Relaxed surfaces of Ga2Hf5N3 (R-3m)

Miller indices refer to the conventional cell with roughly a = 3.2 Å, c = 49.8 Å. A slab's termination, or an adsorbate's site, needn't be the most stable one. Unless it was free, the lattice is the bulk crystal's, which may come from another functional.

A (0001) slab with Ga2Hf3N2 beyond the crystal's formula (Ga4Hf8N5), relaxed in r2SCAN:
17
Lattice="3.1903 0 0 -1.5951 2.7628 0 0 0 41.1677" pbc="T T F"
Ga 0 0 7.502
Hf 1.595 0.921 9.665
N 0 1.842 11.026
Hf 0 0 12.316
N 1.595 0.921 13.583
Hf 0 1.842 14.913
Ga 0 0 17.107
Hf 0 1.842 19.317
N 1.595 0.921 20.584
Hf 0 0 21.851
Ga 0 1.842 24.061
Hf 0 0 26.254
N 1.595 0.921 27.585
Hf 0 1.842 28.852
N 0 0 30.141
Hf 1.595 0.921 31.503
Ga 0 1.842 33.666

A (0001) slab with Ga2Hf2N beyond the crystal's formula (Ga4Hf7N4), relaxed in r2SCAN:
15
Lattice="3.1903 0 0 -1.5951 2.7628 0 0 0 38.5156" pbc="T T F"
Ga 0 0 7.493
Hf 0 1.842 9.713
N 1.595 0.921 10.993
Hf 0 0 12.258
Ga 0 1.842 14.452
Hf 0 0 16.638
N 1.595 0.921 17.975
Hf 0 1.842 19.258
N 0 0 20.54
Hf 1.595 0.921 21.878
Ga 0 1.842 24.064
Hf 1.595 0.921 26.258
N 0 0 27.523
Hf 0 1.842 28.803
Ga 1.595 0.921 31.023

A (0001) slab with Hf beyond the crystal's formula (Ga2Hf6N3), relaxed in r2SCAN:
11
Lattice="3.1903 0 0 -1.5951 2.7628 0 0 0 31.5611" pbc="T T F"
Hf 0 0 7.575
N 1.595 0.921 8.843
Hf 0 1.842 10.088
Ga 0 0 12.3
Hf 0 1.842 14.506
N 1.595 0.921 15.781
Hf 0 0 17.055
Ga 0 1.842 19.261
Hf 0 0 21.473
N 1.595 0.921 22.718
Hf 0 1.842 23.986
